Relaxed surfaces of InGeSe (R-3m)

Miller indices refer to the conventional cell with roughly a = 4.1 Å, c = 36.8 Å. A slab's termination, or an adsorbate's site, needn't be the most stable one. Unless it was free, the lattice is the bulk crystal's, which may come from another functional.

A (0001) slab (2 Ge, 2 In and 2 Se atoms), relaxed in RPBE:
6
Lattice="4.0397 0 0 -2.0199 3.4985 0 0 0 23.1343" pbc="T T F"
Se 0 0 7.14
In 2.02 1.166 8.454
Ge 2.02 1.166 11.136
Ge 0 2.332 11.999
In 0 2.332 14.681
Se 0 0 15.994

A (0001) slab with O added as an adsorbate (6 Ge, 6 In, 1 O and 6 Se atoms), relaxed in RPBE with the first 12 atoms held:
19
Lattice="0 6.997 0 -6.0596 3.4985 0 0 0 23.1343" pbc="T T F"
Se 0 0 5.89
Se -2.02 3.499 5.89
Se -4.04 6.997 5.89
In -2.02 1.166 7.204
In -4.04 4.665 7.204
In 0 4.665 7.204
Ge -2.02 1.166 9.886
Ge -4.04 4.665 9.886
Ge 0 4.665 9.886
Ge -4.04 2.332 10.749
Ge 0 2.332 10.749
Ge -2.02 5.831 10.749
In -4.018 2.363 13.412
In -1.98 5.827 13.412
In -0.132 2.252 13.481
Se -2.092 3.558 14.753
Se -6.038 10.396 14.752
Se -3.533 7.284 15.063
O -5.071 6.406 15.154

A (0001) slab with O added as an adsorbate (6 Ge, 6 In, 1 O and 6 Se atoms), relaxed in RPBE with the first 12 atoms held:
19
Lattice="0 6.997 0 -6.0596 3.4985 0 0 0 23.1343" pbc="T T F"
Se 0 0 5.89
Se -2.02 3.499 5.89
Se -4.04 6.997 5.89
In -2.02 1.166 7.204
In -4.04 4.665 7.204
In 0 4.665 7.204
Ge -2.02 1.166 9.886
Ge -4.04 4.665 9.886
Ge 0 4.665 9.886
Ge -4.04 2.332 10.749
Ge 0 2.332 10.749
Ge -2.02 5.831 10.749
In -3.922 2.264 13.447
In -0.003 2.472 13.447
In -2.142 5.762 13.445
Se -0.004 6.998 14.585
Se -2.022 3.5 14.851
Se -4.041 6.997 14.85
O -0.009 6.998 16.271

A (0001) slab with S added as an adsorbate (6 Ge, 6 In, 1 S and 6 Se atoms), relaxed in RPBE with the first 12 atoms held:
19
Lattice="0 6.997 0 -6.0596 3.4985 0 0 0 23.1343" pbc="T T F"
Se 0 0 5.89
Se -2.02 3.499 5.89
Se -4.04 6.997 5.89
In -2.02 1.166 7.204
In -4.04 4.665 7.204
In 0 4.665 7.204
Ge -2.02 1.166 9.886
Ge -4.04 4.665 9.886
Ge 0 4.665 9.886
Ge -4.04 2.332 10.749
Ge 0 2.332 10.749
Ge -2.02 5.831 10.749
In -0.003 2.371 13.386
In -2.053 5.82 13.388
In -3.962 2.288 13.568
Se -1.878 3.602 14.719
Se -4.058 6.823 14.722
S -0.814 0.474 14.934
Se -5.144 9.958 15.864

A (0001) slab with S added as an adsorbate (6 Ge, 6 In, 1 S and 6 Se atoms), relaxed in RPBE with the first 12 atoms held:
19
Lattice="0 6.997 0 -6.0596 3.4985 0 0 0 23.1343" pbc="T T F"
Se 0 0 5.89
Se -2.02 3.499 5.89
Se -4.04 6.997 5.89
In -2.02 1.166 7.204
In -4.04 4.665 7.204
In 0 4.665 7.204
Ge -2.02 1.166 9.886
Ge -4.04 4.665 9.886
Ge 0 4.665 9.886
Ge -4.04 2.332 10.749
Ge 0 2.332 10.749
Ge -2.02 5.831 10.749
In 0 2.475 13.448
In -2.146 5.761 13.448
In -3.918 9.258 13.449
Se -0.002 6.998 14.597
Se -2.021 3.5 14.858
Se -4.041 6.998 14.862
S -0.012 6.999 16.728

A (0001) slab with S added as an adsorbate (6 Ge, 6 In, 1 S and 6 Se atoms), relaxed in RPBE with the first 12 atoms held:
19
Lattice="0 6.997 0 -6.0596 3.4985 0 0 0 23.1343" pbc="T T F"
Se 0 0 5.89
Se -2.02 3.499 5.89
Se -4.04 6.997 5.89
In -2.02 1.166 7.204
In -4.04 4.665 7.204
In 0 4.665 7.204
Ge -2.02 1.166 9.886
Ge -4.04 4.665 9.886
Ge 0 4.665 9.886
Ge -4.04 2.332 10.749
Ge 0 2.332 10.749
Ge -2.02 5.831 10.749
In -0.008 2.303 13.389
In -2.011 5.805 13.39
In -4.034 2.393 13.555
Se -1.866 3.552 14.7
Se -0.142 7.045 14.704
Se -4.041 6.098 15.15
S -3.999 8.196 15.802

A (0001) slab (6 Ge, 6 In and 6 Se atoms), relaxed in RPBE with the first 12 atoms held:
18
Lattice="0 6.997 0 -6.0596 3.4985 0 0 0 23.1343" pbc="T T F"
Se 0 0 5.89
Se -2.02 3.499 5.89
Se -4.04 6.997 5.89
In -2.02 1.166 7.204
In -4.04 4.665 7.204
In 0 4.665 7.204
Ge -2.02 1.166 9.886
Ge -4.04 4.665 9.886
Ge 0 4.665 9.886
Ge -4.04 2.332 10.749
Ge 0 2.332 10.749
Ge -2.02 5.831 10.749
In -4.048 2.337 13.434
In -0.009 2.336 13.433
In -2.028 5.835 13.433
Se -0.01 0.005 14.748
Se -2.028 3.503 14.748
Se -4.048 7.001 14.746
